Relaxed point defects in V2Ti2SiC3 (P63/mmc)

Each is one defect in a periodic cell, named by the atoms that it adds and removes. Nearby atoms may have rearranged, and its site needn't be the most stable one. Unless it was free, the lattice is the bulk crystal's, which may come from another functional.

One Si vacancy (C54Si17Ti36V36), relaxed in r2SCAN:
143
Lattice="-4.4962 7.7877 0 -4.4962 -7.7877 0 0 0 21.9826" pbc="T T T"
C -4.496 -2.595 -0.001
C -5.994 0 -0.001
C -2.998 0 -0.001
C -4.496 2.599 0.002
C -5.992 5.19 0.002
C -3 5.19 0.002
Ti -4.496 -6.057 1.231
Ti -5.996 -3.455 1.235
Ti -2.996 -3.455 1.235
Ti -7.489 -0.869 1.235
Ti -4.496 -0.865 1.249
Ti -1.503 -0.869 1.235
Ti -5.989 1.729 1.235
Ti -3.003 1.729 1.235
Ti -4.496 4.327 1.253
C -4.496 -4.326 2.552
C -5.995 -1.73 2.563
C -2.998 -1.73 2.563
C -7.493 0.865 2.552
C -4.496 0.865 2.563
C -1.499 0.865 2.552
C -6.013 3.451 2.569
C -2.98 3.451 2.569
C -4.496 6.078 2.569
V -7.486 -2.591 3.648
V -4.496 -2.608 3.626
V -1.507 -2.591 3.648
V -6.005 0.006 3.626
V -2.987 0.006 3.626
V -7.476 2.606 3.579
V -4.496 2.587 3.648
V -1.517 2.606 3.579
V -4.496 7.767 3.579
Si -5.968 -3.559 5.496
Si -3.024 -3.559 5.496
Si -4.496 -0.865 5.496
Si -7.565 -0.793 5.496
Si -1.427 -0.793 5.496
Si -6.093 1.756 5.496
Si -2.899 1.756 5.496
Si -4.496 4.327 5.496
V -7.486 -2.591 7.343
V -1.507 -2.591 7.343
V -4.496 2.587 7.343
V -4.496 -2.608 7.365
V -6.005 0.006 7.365
V -2.987 0.006 7.365
V -7.476 2.606 7.412
V -1.517 2.606 7.412
V -4.496 7.767 7.412
C -4.496 -4.326 8.439
C -5.995 -1.73 8.428
C -2.998 -1.73 8.428
C -7.493 0.865 8.439
C -4.496 0.865 8.428
C -1.499 0.865 8.439
C -6.013 3.451 8.422
C -2.98 3.451 8.422
C -4.496 6.078 8.422
Ti -4.496 -0.865 9.742
Ti -4.496 4.327 9.739
Ti -4.496 -6.057 9.761
Ti -5.996 -3.455 9.756
Ti -2.996 -3.455 9.756
Ti -7.489 -0.869 9.756
Ti -1.503 -0.869 9.756
Ti -5.989 1.729 9.756
Ti -3.003 1.729 9.756
C -2.997 -5.191 10.997
C -4.496 -2.595 10.992
C -5.994 0 10.992
C -2.998 0 10.992
C 0 -0.001 10.997
C -4.496 2.599 10.989
C -1.499 2.596 10.997
C -5.992 5.19 10.989
C -3 5.19 10.989
Ti -4.496 -4.327 12.235
Ti -5.995 -1.731 12.233
Ti -2.998 -1.731 12.233
Ti -7.494 0.865 12.235
Ti -4.496 0.865 12.233
Ti -1.499 0.865 12.235
Ti -5.995 3.461 12.232
Ti -2.998 3.461 12.232
Ti -4.496 6.057 12.232
C -4.496 -6.057 13.55
C -5.995 -3.461 13.549
C -2.997 -3.461 13.549
C -7.494 -0.866 13.549
C -4.496 -0.865 13.545
C -1.499 -0.866 13.549
C -5.995 1.731 13.549
C -2.998 1.731 13.549
C -4.496 4.327 13.55
V -2.998 -5.192 14.618
V -4.496 -2.595 14.615
V -1.499 -2.596 14.616
V -5.994 0 14.615
V -2.998 0 14.615
V 0 0 14.618
V -4.496 2.596 14.616
V -1.499 2.596 14.618
V -2.997 5.192 14.616
Si -4.496 -4.324 16.487
Si -5.992 -1.729 16.487
Si -3.001 -1.729 16.487
Si -7.491 0.864 16.487
Si -4.496 0.862 16.487
Si -1.501 0.864 16.487
Si -5.995 3.461 16.487
Si -2.997 3.461 16.487
Si -4.496 6.057 16.487
V -2.998 -5.192 18.356
V -4.496 -2.595 18.359
V -1.499 -2.596 18.358
V -5.994 0 18.359
V -2.998 0 18.359
V 0 0 18.356
V -4.496 2.596 18.358
V -1.499 2.596 18.356
V -2.997 5.192 18.358
C -4.496 -6.057 19.424
C -5.996 -3.461 19.425
C -2.997 -3.461 19.425
C -7.494 -0.866 19.425
C -4.496 -0.865 19.428
C -1.499 -0.866 19.425
C -5.995 1.731 19.425
C -2.998 1.731 19.425
C -4.496 4.327 19.424
Ti -4.496 -4.327 20.738
Ti -5.995 -1.731 20.741
Ti -2.998 -1.731 20.741
Ti -7.494 0.865 20.738
Ti -4.496 0.865 20.741
Ti -1.499 0.865 20.738
Ti -5.995 3.461 20.742
Ti -2.998 3.461 20.742
Ti -4.496 6.057 20.742
C -2.997 -5.191 21.977
C 0 -0.001 21.977
C -1.499 2.596 21.977
